Relaxed structures from a DFT study of these cases:
- bis(cyclopentadienyl)dimethylhafnium adsorbed on a full inhibitor layer of (dimethylamino)trimethylsilane (bound by SiMe3(NMe2) → SiC5H14N* + ½ H2; 2.0 per nm²) on bare W(110)
- the reaction [C5H14NSi]* + HfCp2Me2 → Me* + [C5H14NSi]Hf(C5H5)2Me* (HfCp2Me2 = bis(cyclopentadienyl)dimethylhafnium) at a full inhibitor layer of (dimethylamino)trimethylsilane (bound by SiMe3(NMe2) → SiC5H14N* + ½ H2; 2.0 per nm²) on bare W(110)
- the reaction HfCp2Me2 → Hf(C5H5)2Me* + Me* (HfCp2Me2 = bis(cyclopentadienyl)dimethylhafnium) at a full inhibitor layer of (dimethylamino)trimethylsilane (bound by SiMe3(NMe2) → SiC5H14N* + ½ H2; 2.0 per nm²) on bare W(110)
- bis(cyclopentadienyl)dimethylhafnium adsorbed on a full inhibitor layer of (dimethylamino)trimethylsilane (bound by SiMe3(NMe2) → SiC5H14N* + ½ H2; 2.0 per nm²), less one molecule per cell, on bare W(110)
- the reaction HfCp2Me2 → Hf(C5H5)2Me* + Me* (HfCp2Me2 = bis(cyclopentadienyl)dimethylhafnium) at a full inhibitor layer of (dimethylamino)trimethylsilane (bound by SiMe3(NMe2) → SiC5H14N* + ½ H2; 2.0 per nm²), less one molecule per cell, on bare W(110)

They can include metastable forms and reference structures, such as a clean host or a free molecule. Learned potentials proposed many of the starting structures, and made any amorphous part.

A slab (C27H58HfN3Si3W84), relaxed in r2SCAN+rVV10 with the first 42 atoms held:
176
Lattice="12.9382 0 0 -5.9863 11.47 0 0 0 30" pbc="T T F"
W 3.862 0.273 6
W 11.586 0.819 6
W 6.373 1.365 6
W 1.159 1.912 6
W 8.883 2.458 6
W 3.669 3.004 6
W -1.545 3.55 6
W 6.179 4.096 6
W 0.965 4.643 6
W 8.69 5.189 6
W 3.476 5.735 6
W -1.738 6.281 6
W 5.986 6.827 6
W 0.772 7.374 6
W 8.497 7.92 6
W 3.283 8.466 6
W -1.931 9.012 6
W 5.793 9.558 6
W 0.579 10.104 6
W -4.635 10.651 6
W 3.09 11.197 6
W 0 0 8.235
W 7.724 0.546 8.235
W 2.51 1.092 8.235
W 10.235 1.639 8.235
W 5.021 2.185 8.235
W -0.193 2.731 8.235
W 7.531 3.277 8.235
W 2.317 3.823 8.235
W 10.042 4.37 8.235
W 4.828 4.916 8.235
W -0.386 5.462 8.235
W 7.338 6.008 8.235
W 2.124 6.554 8.235
W -3.09 7.101 8.235
W 4.635 7.647 8.235
W -0.579 8.193 8.235
W 7.145 8.739 8.235
W 1.931 9.285 8.235
W -3.283 9.832 8.235
W 4.441 10.378 8.235
W -0.772 10.924 8.235
W 3.864 0.271 10.475
W 11.588 0.816 10.473
W 6.366 1.376 10.459
W 1.164 1.899 10.491
W 8.878 2.467 10.477
W 3.662 2.984 10.467
W -1.54 3.564 10.455
W 6.183 4.117 10.476
W 0.956 4.63 10.478
W 8.682 5.188 10.486
W 3.47 5.725 10.471
W -1.751 6.266 10.467
W 5.981 6.833 10.472
W 0.774 7.375 10.489
W 8.487 7.907 10.477
W 3.28 8.467 10.481
W -1.928 9.01 10.462
W 5.815 9.561 10.459
W 0.583 10.105 10.484
W -4.618 10.658 10.475
W 3.072 11.184 10.462
W 10.213 1.652 12.55
W 5.063 2.179 12.598
W 4.815 4.916 12.603
W 2.127 6.553 12.642
W -3.087 7.083 12.609
W 4.602 7.661 12.606
W -0.586 8.194 12.612
W 7.13 8.773 12.612
W -3.291 9.813 12.597
W 4.42 10.358 12.616
W -0.738 10.912 12.609
W -0.002 0.025 12.723
W 7.749 0.509 12.66
W -0.216 2.677 12.661
W 7.555 3.266 12.664
W 2.29 3.797 12.652
W 10.009 4.378 12.728
W -0.402 5.401 12.659
W 7.319 6.051 12.746
W 2.557 1.098 12.765
W 1.88 9.219 12.815
C 9.399 0.311 14.286
C 1.326 5.271 14.341
H 4.252 10.972 14.481
C -0.234 1.3 14.624
H 9.917 1.196 14.729
H -0.276 2.441 14.69
H 7.94 3.268 14.711
C 8.978 3.752 14.65
H 1.769 4.299 14.703
H 0.257 5.213 14.707
H 1.8 6.049 14.963
H 11.754 1.016 15.096
H 5.152 5.802 15.134
N 7.243 6.053 15.15
H -1.631 11.041 15.113
N 2.71 0.884 15.208
H 4.516 1.986 15.224
H 9.576 3.003 15.185
H -2.643 7.171 15.213
N 2.017 9.39 15.24
H -3.2 10.225 15.217
H 8.026 8.012 15.292
H 6.056 4.3 15.407
H 2.993 7.522 15.37
H 6.26 7.907 15.374
H 6.072 0.654 15.457
H 0.552 7.897 15.538
H 4.073 8.898 15.48
H -0.082 9.538 15.501
H 3.092 2.937 15.62
C 6.028 5.365 15.642
C -2.62 11.083 15.577
C 7.195 7.429 15.689
Si 2.353 11.119 15.678
C 3.56 1.966 15.76
Si 8.737 5.217 15.753
C 3.092 8.526 15.785
Si 1.031 0.922 15.911
C 0.747 8.927 15.853
H 7.331 10.012 15.916
C -2.821 6.45 16.021
H -1.886 5.893 16.138
C 6.836 0.593 16.225
H 7.158 1.617 16.442
H 3.412 5.556 16.628
H 5.91 5.507 16.725
C -5.403 10.752 16.691
H -2.499 10.996 16.668
H 3.761 1.804 16.828
H 7.242 7.426 16.789
H 1.147 3.227 16.91
H -3.008 7.01 16.944
H 3.043 8.467 16.887
H 0.808 8.965 16.95
H 6.423 0.165 17.144
H 4.415 10.673 17.067
C 3.436 11.129 17.219
C 0.969 2.211 17.27
H 6.614 10.909 17.261
H 0.94 6.321 17.354
H -4.657 10.354 17.381
H 9.578 0.699 17.523
H 7.588 3.848 17.546
C 8.391 4.589 17.502
C 2.948 5.38 17.586
H -0.041 2.19 17.694
H 9.301 4.105 17.872
H 5.529 8.424 17.931
C 1.627 5.743 17.955
H 2.944 10.612 18.048
H 1.67 2.025 18.087
H 8.158 5.396 18.202
H 4.498 4.22 18.698
C 3.511 4.657 18.673
C 5.293 8.1 18.933
H 6.151 6.038 19.037
C 1.385 5.277 19.259
H 0.613 8.265 19.323
C 5.654 6.858 19.532
Hf 3.214 6.955 19.459
C 2.556 4.621 19.731
H 0.481 5.442 19.827
H 4.297 9.889 19.822
C 1.559 8.408 19.85
H 1.777 9.478 19.891
C 4.688 8.892 19.951
H 2.663 4.106 20.673
C 5.227 6.871 20.886
H 1.362 8.108 20.902
C 4.646 8.137 21.139
H 5.357 6.075 21.604
H 4.206 8.454 22.073

A slab (C15H42N3Si3W84), relaxed in r2SCAN+rVV10 with the first 42 atoms held:
147
Lattice="12.9382 0 0 -5.9863 11.47 0 0 0 25" pbc="T T F"
W 3.862 0.273 6
W 11.586 0.819 6
W 6.373 1.365 6
W 1.159 1.912 6
W 8.883 2.458 6
W 3.669 3.004 6
W -1.545 3.55 6
W 6.179 4.096 6
W 0.965 4.643 6
W 8.69 5.189 6
W 3.476 5.735 6
W -1.738 6.281 6
W 5.986 6.827 6
W 0.772 7.374 6
W 8.497 7.92 6
W 3.283 8.466 6
W -1.931 9.012 6
W 5.793 9.558 6
W 0.579 10.104 6
W -4.635 10.651 6
W 3.09 11.197 6
W 0 0 8.235
W 7.724 0.546 8.235
W 2.51 1.092 8.235
W 10.235 1.639 8.235
W 5.021 2.185 8.235
W -0.193 2.731 8.235
W 7.531 3.277 8.235
W 2.317 3.823 8.235
W 10.042 4.37 8.235
W 4.828 4.916 8.235
W -0.386 5.462 8.235
W 7.338 6.008 8.235
W 2.124 6.554 8.235
W -3.09 7.101 8.235
W 4.635 7.647 8.235
W -0.579 8.193 8.235
W 7.145 8.739 8.235
W 1.931 9.285 8.235
W -3.283 9.832 8.235
W 4.441 10.378 8.235
W -0.772 10.924 8.235
W 3.868 0.27 10.473
W 11.589 0.819 10.481
W 6.367 1.374 10.457
W 1.159 1.898 10.491
W 8.883 2.464 10.481
W 3.662 2.989 10.466
W -1.537 3.559 10.46
W 6.185 4.115 10.469
W 0.957 4.633 10.475
W 8.684 5.188 10.487
W 3.475 5.731 10.463
W -1.746 6.267 10.472
W 5.98 6.833 10.473
W 0.778 7.38 10.485
W 8.485 7.907 10.474
W 3.279 8.468 10.482
W -1.933 9.01 10.459
W 5.813 9.561 10.457
W 0.582 10.104 10.488
W -4.621 10.662 10.475
W 3.072 11.181 10.463
W 10.218 1.653 12.561
W 5.075 2.175 12.592
W 2.31 3.815 12.612
W 4.801 4.913 12.6
W -0.404 5.431 12.637
W 2.116 6.539 12.626
W -3.105 7.087 12.618
W 4.601 7.667 12.607
W -0.596 8.175 12.617
W 7.127 8.776 12.611
W -3.29 9.819 12.593
W 4.422 10.356 12.618
W -0.745 10.908 12.614
W 0.006 0.039 12.721
W 7.75 0.498 12.664
W -0.184 2.735 12.681
W 7.557 3.265 12.66
W 9.998 4.382 12.729
W 7.307 6.05 12.747
W 2.568 1.09 12.762
W 1.877 9.219 12.812
C 9.405 0.265 14.295
H 4.282 10.943 14.477
C -0.224 1.31 14.617
C 8.965 3.753 14.648
H 9.902 1.157 14.749
H -0.261 2.45 14.702
H 7.941 3.244 14.71
H 11.766 1.019 15.089
H 5.087 5.697 15.128
N 7.178 6.015 15.144
N 2.731 1.051 15.186
H 4.415 2.33 15.201
H 9.579 3.015 15.18
H -2.78 7.234 15.218
N 1.89 9.333 15.218
H -1.451 11.452 15.2
H 6.16 7.857 15.345
H 7.925 7.977 15.326
H -2.887 10.426 15.336
H 2.875 3.165 15.406
H 6.048 4.225 15.371
H 2.49 7.321 15.424
H 3.824 8.48 15.438
H -0.188 9.731 15.41
H 6.331 0.98 15.545
H 0.254 8.021 15.467
C 5.981 5.284 15.623
C 3.428 2.264 15.677
C 7.086 7.385 15.691
Si 2.394 11.023 15.691
C -2.445 11.373 15.65
Si 8.692 5.215 15.754
C 2.805 8.306 15.784
C 0.551 9.027 15.784
H -5.143 9.946 15.781
Si 1.055 0.927 15.888
H -1.928 5.952 16.047
C -2.888 6.475 16.002
C 7.01 0.645 16.325
C -5.221 10.689 16.574
H 7.505 1.532 16.735
H 5.859 5.4 16.708
H -2.337 11.382 16.746
H 3.567 2.226 16.766
H 7.091 7.379 16.791
H 2.773 8.315 16.88
H 0.576 9.058 16.884
H 4.444 10.271 16.946
H 0.999 3.175 17
H -3.046 6.997 16.953
H 6.696 10.653 16.965
H 6.451 0.176 17.137
C 3.559 10.873 17.162
C 0.901 2.135 17.318
H 9.882 0.41 17.429
H -4.542 10.423 17.386
H 7.609 3.776 17.52
C 8.35 4.577 17.496
H -0.101 2.014 17.741
H 9.284 4.174 17.901
H 3.07 10.451 18.044
H 1.617 1.952 18.123
H 8.02 5.364 18.181

A slab (C27H58HfN3Si3W84, net moment 1 μB), relaxed in r2SCAN+rVV10 with the first 42 atoms held:
176
Lattice="12.9382 0 0 -5.9863 11.47 0 0 0 30" pbc="T T F"
W 3.862 0.273 6
W 11.586 0.819 6
W 6.373 1.365 6
W 1.159 1.912 6
W 8.883 2.458 6
W 3.669 3.004 6
W -1.545 3.55 6
W 6.179 4.096 6
W 0.965 4.643 6
W 8.69 5.189 6
W 3.476 5.735 6
W -1.738 6.281 6
W 5.986 6.827 6
W 0.772 7.374 6
W 8.497 7.92 6
W 3.283 8.466 6
W -1.931 9.012 6
W 5.793 9.558 6
W 0.579 10.104 6
W -4.635 10.651 6
W 3.09 11.197 6
W 0 0 8.235
W 7.724 0.546 8.235
W 2.51 1.092 8.235
W 10.235 1.639 8.235
W 5.021 2.185 8.235
W -0.193 2.731 8.235
W 7.531 3.277 8.235
W 2.317 3.823 8.235
W 10.042 4.37 8.235
W 4.828 4.916 8.235
W -0.386 5.462 8.235
W 7.338 6.008 8.235
W 2.124 6.554 8.235
W -3.09 7.101 8.235
W 4.635 7.647 8.235
W -0.579 8.193 8.235
W 7.145 8.739 8.235
W 1.931 9.285 8.235
W -3.283 9.832 8.235
W 4.441 10.378 8.235
W -0.772 10.924 8.235
W 3.864 0.271 10.475
W 11.588 0.816 10.473
W 6.366 1.376 10.459
W 1.164 1.899 10.491
W 8.878 2.467 10.476
W 3.662 2.984 10.468
W -1.54 3.564 10.455
W 6.183 4.117 10.476
W 0.956 4.63 10.478
W 8.682 5.188 10.486
W 3.47 5.725 10.471
W -1.751 6.266 10.467
W 5.981 6.833 10.472
W 0.774 7.375 10.489
W 8.487 7.907 10.477
W 3.28 8.467 10.482
W -1.928 9.01 10.462
W 5.814 9.561 10.459
W 0.583 10.105 10.484
W -4.618 10.658 10.475
W 3.072 11.183 10.461
W 10.213 1.652 12.55
W 5.063 2.179 12.599
W 4.815 4.916 12.603
W 2.127 6.553 12.643
W -3.087 7.083 12.609
W 4.602 7.66 12.606
W -0.586 8.194 12.612
W 7.129 8.772 12.612
W -3.291 9.813 12.597
W 4.419 10.358 12.616
W -0.738 10.912 12.608
W -0.002 0.025 12.722
W 7.749 0.508 12.659
W -0.216 2.678 12.661
W 7.555 3.266 12.664
W 2.29 3.797 12.653
W 10.009 4.378 12.727
W -0.401 5.401 12.659
W 7.319 6.051 12.746
W 2.556 1.098 12.765
W 1.88 9.218 12.816
C 9.398 0.31 14.285
C 1.328 5.271 14.342
H 4.249 10.971 14.482
C -0.237 1.298 14.622
C 8.979 3.753 14.65
H 9.915 1.195 14.728
H -0.279 2.439 14.689
H 7.94 3.272 14.711
H 1.77 4.299 14.704
H 0.259 5.214 14.708
H 1.802 6.049 14.965
H 11.751 1.014 15.093
H 5.153 5.805 15.144
H -1.638 11.035 15.113
N 2.705 0.882 15.208
H 4.511 1.983 15.226
H 9.575 3.003 15.186
N 7.245 6.054 15.15
H -2.641 7.174 15.206
N 2.015 9.391 15.241
H -3.208 10.223 15.214
H 8.028 8.014 15.291
H 6.064 0.646 15.447
H 6.058 4.302 15.409
H 2.987 7.523 15.399
H 6.262 7.908 15.372
H 0.554 7.896 15.549
H 4.07 8.897 15.479
H -0.085 9.535 15.496
H 3.088 2.933 15.626
C 6.032 5.367 15.646
C -2.627 11.079 15.575
C 7.197 7.43 15.688
Si 2.348 11.122 15.677
C 3.556 1.962 15.763
Si 8.741 5.22 15.751
C 3.091 8.533 15.798
Si 1.026 0.92 15.911
C 0.745 8.929 15.855
H 7.329 10.009 15.918
C -2.818 6.455 16.015
H -1.882 5.899 16.134
C 6.828 0.595 16.215
H 7.146 1.623 16.423
H 5.919 5.506 16.73
H 3.434 5.564 16.671
C -5.408 10.751 16.691
H -2.507 10.99 16.666
H 3.757 1.797 16.83
H 7.243 7.43 16.788
H 1.136 3.227 16.904
H -3.005 7.016 16.938
H 3.043 8.497 16.896
H 0.802 8.976 16.952
H 6.418 0.174 17.138
H 4.408 10.684 17.073
C 3.428 11.141 17.22
C 0.961 2.211 17.266
H 6.607 10.907 17.258
H 0.96 6.324 17.387
H -4.664 10.356 17.384
H 9.569 0.713 17.518
H 7.601 3.849 17.549
C 8.4 4.593 17.501
C 2.955 5.36 17.617
H -0.048 2.188 17.692
H 9.313 4.115 17.87
H 5.489 8.381 17.938
C 1.636 5.728 17.982
H 1.664 2.03 18.083
H 2.935 10.63 18.053
H 8.165 5.401 18.2
H 4.489 4.172 18.717
C 3.504 4.612 18.692
H 6.163 6.016 19.049
C 5.292 8.071 18.953
C 1.381 5.236 19.275
H 0.632 8.247 19.323
C 5.672 6.836 19.549
Hf 3.215 6.912 19.526
C 2.54 4.554 19.734
H 0.473 5.39 19.84
H 4.301 9.858 19.843
C 1.565 8.388 19.874
H 1.796 9.456 19.894
C 4.7 8.865 19.972
H 2.641 4.029 20.671
C 5.277 6.857 20.91
H 1.334 8.119 20.925
C 4.686 8.118 21.166
H 5.424 6.066 21.629
H 4.266 8.438 22.109

A slab (C22H44HfN2Si2W84), relaxed in r2SCAN+rVV10 with the first 42 atoms held:
155
Lattice="12.9382 0 0 -5.9863 11.47 0 0 0 27.5" pbc="T T F"
W 3.862 0.273 6
W 11.586 0.819 6
W 6.373 1.365 6
W 1.159 1.912 6
W 8.883 2.458 6
W 3.669 3.004 6
W -1.545 3.55 6
W 6.179 4.096 6
W 0.965 4.643 6
W 8.69 5.189 6
W 3.476 5.735 6
W -1.738 6.281 6
W 5.986 6.827 6
W 0.772 7.374 6
W 8.497 7.92 6
W 3.283 8.466 6
W -1.931 9.012 6
W 5.793 9.558 6
W 0.579 10.104 6
W -4.635 10.651 6
W 3.09 11.197 6
W 0 0 8.235
W 7.724 0.546 8.235
W 2.51 1.092 8.235
W 10.235 1.639 8.235
W 5.021 2.185 8.235
W -0.193 2.731 8.235
W 7.531 3.277 8.235
W 2.317 3.823 8.235
W 10.042 4.37 8.235
W 4.828 4.916 8.235
W -0.386 5.462 8.235
W 7.338 6.008 8.235
W 2.124 6.554 8.235
W -3.09 7.101 8.235
W 4.635 7.647 8.235
W -0.579 8.193 8.235
W 7.145 8.739 8.235
W 1.931 9.285 8.235
W -3.283 9.832 8.235
W 4.441 10.378 8.235
W -0.772 10.924 8.235
W 3.873 0.267 10.462
W 11.588 0.826 10.484
W 6.365 1.378 10.459
W 1.156 1.897 10.475
W 8.885 2.458 10.486
W 3.661 2.989 10.476
W -1.547 3.551 10.453
W 6.185 4.114 10.475
W 0.952 4.626 10.477
W 8.683 5.182 10.489
W 3.475 5.733 10.458
W -1.744 6.263 10.475
W 5.978 6.83 10.473
W 0.779 7.384 10.481
W 8.485 7.901 10.468
W 3.28 8.468 10.482
W -1.936 9.014 10.469
W 5.807 9.564 10.457
W 0.581 10.105 10.49
W -4.621 10.661 10.471
W 3.073 11.18 10.466
W 10.238 1.644 12.586
W 5.078 2.181 12.601
W 2.339 3.857 12.621
W 4.812 4.907 12.612
W -0.415 5.461 12.613
W 2.108 6.538 12.621
W -3.105 7.08 12.617
W 4.591 7.657 12.606
W -0.595 8.19 12.627
W 7.136 8.749 12.6
W -3.267 9.79 12.586
W 4.416 10.354 12.621
W -0.757 10.912 12.62
W 7.752 0.499 12.653
W -0.216 2.729 12.741
W 7.555 3.256 12.667
W 9.99 4.38 12.721
W -5.971 11.45 12.728
W 2.544 1.086 12.753
W 7.309 6.049 12.754
W 1.875 9.218 12.824
C 9.355 0.283 14.305
C 1.655 2.653 14.538
H 4.138 10.895 14.522
C 8.955 3.767 14.647
H 7.924 3.276 14.717
C 1.223 0.344 14.756
C -0.107 1.065 14.782
H 9.882 1.137 14.796
C 2.321 1.348 14.878
C 0.187 2.54 14.866
H 2.173 3.574 14.866
H -4.651 10.807 15.125
H 9.564 3.023 15.178
H 5.107 5.819 15.163
N 7.208 6.067 15.156
H -2.7 7.185 15.232
N 1.916 9.324 15.201
H 11.968 0.637 15.286
H 7.997 8.028 15.339
H 5.69 0.244 15.378
H 6.015 4.315 15.391
H 6.227 7.927 15.352
H -0.207 9.373 15.379
H 3.209 1.233 15.49
H -0.373 3.255 15.453
H 2.843 7.446 15.459
H 3.966 8.809 15.453
C 5.99 5.375 15.647
H 0.527 7.777 15.562
Si 2.151 11.088 15.6
C 7.148 7.444 15.699
Si 8.699 5.222 15.771
C 2.985 8.477 15.796
C 0.644 8.838 15.8
H 6.675 1.538 16.026
C -2.857 6.452 16.031
C 6.522 0.455 16.053
H -1.915 5.901 16.128
H 5.883 5.49 16.733
H 7.148 7.431 16.8
Hf 0.975 1.552 16.939
H 2.941 8.509 16.891
H 0.659 8.959 16.893
H -2.977 10.599 16.919
H 11.115 2.202 17.019
H 1.826 4.225 17.011
H -3.03 6.999 16.965
H 6.252 0.169 17.077
H 7.357 9.927 17.059
H 4.148 10.816 17.121
H 3.276 3.248 17.241
C 3.125 11.189 17.212
H 9.171 0.772 17.508
C 2.216 3.329 17.509
H 7.593 3.762 17.499
C 8.338 4.561 17.496
H -0.85 3.542 17.605
C -3.699 10.995 17.621
C -0.973 2.451 17.669
C -5.072 10.639 17.693
H 9.268 4.144 17.895
H 2.637 10.652 18.03
H 8.007 5.337 18.193
C 2.538 0.488 18.622
H 2.172 3.513 18.588
H 11.658 2.228 18.694
C -5.66 11.384 18.738
H 3.482 0.978 18.81
H 6.24 11.354 19.028
C 1.326 0.737 19.302
H 1.179 1.458 20.093

A slab (C22H44HfN2Si2W84), relaxed in r2SCAN+rVV10 with the first 42 atoms held:
155
Lattice="12.9382 0 0 -5.9863 11.47 0 0 0 27.5" pbc="T T F"
W 3.862 0.273 6
W 11.586 0.819 6
W 6.373 1.365 6
W 1.159 1.912 6
W 8.883 2.458 6
W 3.669 3.004 6
W -1.545 3.55 6
W 6.179 4.096 6
W 0.965 4.643 6
W 8.69 5.189 6
W 3.476 5.735 6
W -1.738 6.281 6
W 5.986 6.827 6
W 0.772 7.374 6
W 8.497 7.92 6
W 3.283 8.466 6
W -1.931 9.012 6
W 5.793 9.558 6
W 0.579 10.104 6
W -4.635 10.651 6
W 3.09 11.197 6
W 0 0 8.235
W 7.724 0.546 8.235
W 2.51 1.092 8.235
W 10.235 1.639 8.235
W 5.021 2.185 8.235
W -0.193 2.731 8.235
W 7.531 3.277 8.235
W 2.317 3.823 8.235
W 10.042 4.37 8.235
W 4.828 4.916 8.235
W -0.386 5.462 8.235
W 7.338 6.008 8.235
W 2.124 6.554 8.235
W -3.09 7.101 8.235
W 4.635 7.647 8.235
W -0.579 8.193 8.235
W 7.145 8.739 8.235
W 1.931 9.285 8.235
W -3.283 9.832 8.235
W 4.441 10.378 8.235
W -0.772 10.924 8.235
W 3.873 0.267 10.46
W 11.59 0.827 10.49
W 6.366 1.378 10.458
W 1.158 1.896 10.475
W 8.885 2.457 10.487
W 3.662 2.99 10.475
W -1.55 3.551 10.453
W 6.185 4.115 10.476
W 0.952 4.626 10.477
W 8.681 5.183 10.488
W 3.475 5.733 10.458
W -1.745 6.263 10.472
W 5.978 6.831 10.473
W 0.778 7.383 10.48
W 8.485 7.902 10.468
W 3.28 8.468 10.481
W -1.936 9.014 10.468
W 5.807 9.566 10.459
W 0.581 10.106 10.488
W -4.62 10.659 10.47
W 3.074 11.181 10.467
W 10.237 1.638 12.597
W 5.077 2.184 12.599
W 2.334 3.862 12.622
W 4.816 4.909 12.613
W -0.417 5.458 12.613
W 2.109 6.533 12.62
W -3.102 7.078 12.612
W 4.593 7.658 12.606
W -0.598 8.188 12.624
W 7.134 8.754 12.601
W -3.271 9.793 12.589
W 4.411 10.355 12.623
W -0.757 10.914 12.617
W 7.751 0.499 12.656
W 2.537 1.082 12.733
W -0.219 2.734 12.742
W 7.553 3.256 12.669
W 9.99 4.378 12.718
W -5.971 11.448 12.743
W 7.315 6.049 12.754
W 1.871 9.216 12.815
C 9.348 0.266 14.321
C 1.618 2.653 14.518
H 4.121 10.872 14.534
C 8.959 3.756 14.643
H 7.921 3.28 14.718
C 1.307 0.321 14.793
C -0.047 0.965 14.834
H 9.875 1.105 14.834
H 2.089 3.602 14.843
C 2.344 1.385 14.872
C 0.153 2.463 14.858
H 9.56 3.002 15.17
H 5.151 5.916 15.2
N 7.258 6.098 15.159
H -2.606 7.132 15.246
N 1.879 9.293 15.178
H -4.507 10.796 15.178
H 5.66 0.231 15.345
H 12.056 0.504 15.349
H 6.337 7.992 15.335
H 8.109 8.034 15.332
H -0.246 9.364 15.346
H 3.307 1.319 15.36
H 6.014 4.385 15.408
H 2.779 7.403 15.437
H 3.92 8.751 15.446
H -0.391 3.131 15.52
H 0.471 7.757 15.519
Si 2.117 11.055 15.589
C 6.027 5.444 15.668
C 7.24 7.481 15.691
Si 8.731 5.215 15.767
C 2.932 8.431 15.779
C 0.597 8.815 15.766
C 6.485 0.427 16.033
H 6.647 1.51 16.024
C -2.788 6.4 16.042
H -1.865 5.819 16.137
H 1.201 4.505 16.748
H 5.947 5.56 16.756
H 7.231 7.475 16.792
H -2.669 10.826 16.766
Hf 1.131 1.664 16.933
H 2.878 8.458 16.874
H 0.608 8.926 16.86
H 6.203 0.125 17.049
H 11.248 2.278 16.997
H -2.946 6.945 16.979
H 2.799 3.949 17.247
H 4.06 10.707 17.154
C 3.048 11.111 17.223
C 1.723 3.782 17.387
H 9.121 0.685 17.541
H 7.585 3.779 17.492
C 8.354 4.555 17.491
C -3.207 11.322 17.563
C 11.955 1.839 17.712
H -5.065 10.103 17.747
H 9.271 4.107 17.889
H 2.518 10.574 18.015
H 11.503 0.915 18.08
H 4.109 1.565 18.059
C -4.471 10.945 18.075
C 3.199 1.014 18.246
H 8.049 5.336 18.194
H 1.499 4.044 18.426
H -0.938 2.52 18.573
C 1.172 0.39 19.101
C 2.208 1.34 19.202
H 0.269 0.372 19.689
H 2.233 2.183 19.874

A slab (C22H44HfN2Si2W84), relaxed in r2SCAN+rVV10 with the first 42 atoms held:
155
Lattice="12.9382 0 0 -5.9863 11.47 0 0 0 27.5" pbc="T T F"
W 3.862 0.273 6
W 11.586 0.819 6
W 6.373 1.365 6
W 1.159 1.912 6
W 8.883 2.458 6
W 3.669 3.004 6
W -1.545 3.55 6
W 6.179 4.096 6
W 0.965 4.643 6
W 8.69 5.189 6
W 3.476 5.735 6
W -1.738 6.281 6
W 5.986 6.827 6
W 0.772 7.374 6
W 8.497 7.92 6
W 3.283 8.466 6
W -1.931 9.012 6
W 5.793 9.558 6
W 0.579 10.104 6
W -4.635 10.651 6
W 3.09 11.197 6
W 0 0 8.235
W 7.724 0.546 8.235
W 2.51 1.092 8.235
W 10.235 1.639 8.235
W 5.021 2.185 8.235
W -0.193 2.731 8.235
W 7.531 3.277 8.235
W 2.317 3.823 8.235
W 10.042 4.37 8.235
W 4.828 4.916 8.235
W -0.386 5.462 8.235
W 7.338 6.008 8.235
W 2.124 6.554 8.235
W -3.09 7.101 8.235
W 4.635 7.647 8.235
W -0.579 8.193 8.235
W 7.145 8.739 8.235
W 1.931 9.285 8.235
W -3.283 9.832 8.235
W 4.441 10.378 8.235
W -0.772 10.924 8.235
W 3.874 0.259 10.447
W 6.362 1.381 10.449
W 5.807 9.561 10.45
W 11.59 0.828 10.493
W 1.148 1.916 10.467
W 8.888 2.466 10.49
W 3.656 2.995 10.471
W -1.548 3.559 10.486
W 6.185 4.115 10.467
W 0.957 4.626 10.486
W 8.679 5.18 10.488
W 3.464 5.724 10.465
W -1.751 6.259 10.481
W 5.978 6.829 10.46
W 0.777 7.386 10.479
W 8.492 7.907 10.481
W 3.281 8.471 10.471
W -1.931 9.014 10.463
W 0.59 10.11 10.487
W -4.631 10.666 10.475
W 3.07 11.188 10.468
W 10.24 1.621 12.62
W 5.089 2.205 12.584
W 4.839 4.931 12.579
W -0.378 5.493 12.641
W 2.119 6.548 12.598
W -3.103 7.096 12.622
W 4.596 7.664 12.6
W -0.616 8.189 12.609
W 7.126 8.752 12.589
W 4.39 10.342 12.605
W -0.766 10.957 12.611
W 0.014 0.034 12.741
W 7.746 0.505 12.659
W 2.571 1.048 12.651
W -0.195 2.717 12.747
W 7.561 3.258 12.655
W 2.346 3.757 12.744
W 7.327 6.055 12.737
W -3.318 9.779 12.651
W 10.012 4.353 12.791
W 1.858 9.212 12.814
C 9.305 0.22 14.296
C -1.054 4.292 14.365
C -2.676 11.291 14.402
H 2.971 4.634 14.509
H 4.097 10.817 14.478
H 6.243 10.766 14.502
H -2.992 10.18 14.575
H -1.556 11.276 14.596
H 9.877 1.08 14.733
H 7.741 3.269 14.695
H -0.45 3.354 14.683
C 8.788 3.736 14.688
H -0.464 5.133 14.811
H -1.975 4.229 14.95
H 5.021 5.964 15.022
N 7.124 6.107 15.143
Hf 1.577 1.647 15.207
H 4.62 2.566 15.181
H 9.33 2.948 15.234
H 6.255 8.03 15.227
N 1.862 9.297 15.225
C 2.777 3.818 15.276
H 5.85 4.424 15.335
H 8.023 8.007 15.314
C 6.785 11.42 15.268
H -2.603 6.894 15.363
H 2.591 7.325 15.407
H -0.237 9.574 15.414
H 3.053 0.116 15.48
H 0.308 7.894 15.483
H 3.845 8.569 15.461
H 6.007 0.629 15.556
H 11.408 1.707 15.554
C 5.852 5.487 15.57
C 7.119 7.496 15.645
C 3.735 2.873 15.726
Si 2.278 11.011 15.7
Si 8.516 5.177 15.828
C 2.835 8.323 15.788
C 0.544 8.917 15.794
C 12.19 1.079 15.942
H -4.601 9.996 15.969
C -3.005 6.336 16.216
C -5.198 10.872 16.167
C 6.797 0.529 16.295
C 1.797 3.944 16.306
H 0.956 4.621 16.288
H 7.163 1.536 16.522
H 5.677 5.622 16.645
H -2.18 5.759 16.645
H 7.049 7.527 16.744
H 2.789 8.31 16.884
H 0.567 8.958 16.893
C 3.322 2.375 16.978
H -3.325 7.052 16.979
H 4.357 10.462 17.025
H 6.401 0.101 17.221
C -0.14 1.21 17.197
C 3.389 10.932 17.216
C 0.828 0.19 17.333
C 2.149 3.076 17.352
H 9.575 0.487 17.544
H 7.186 3.808 17.481
C 8.009 4.525 17.525
H 3.847 1.64 17.571
H -0.365 1.98 17.919
H 8.868 4.012 17.97
H 2.912 10.412 18.052
H 1.485 0.039 18.178
H 7.722 5.324 18.213
H 1.61 2.944 18.276
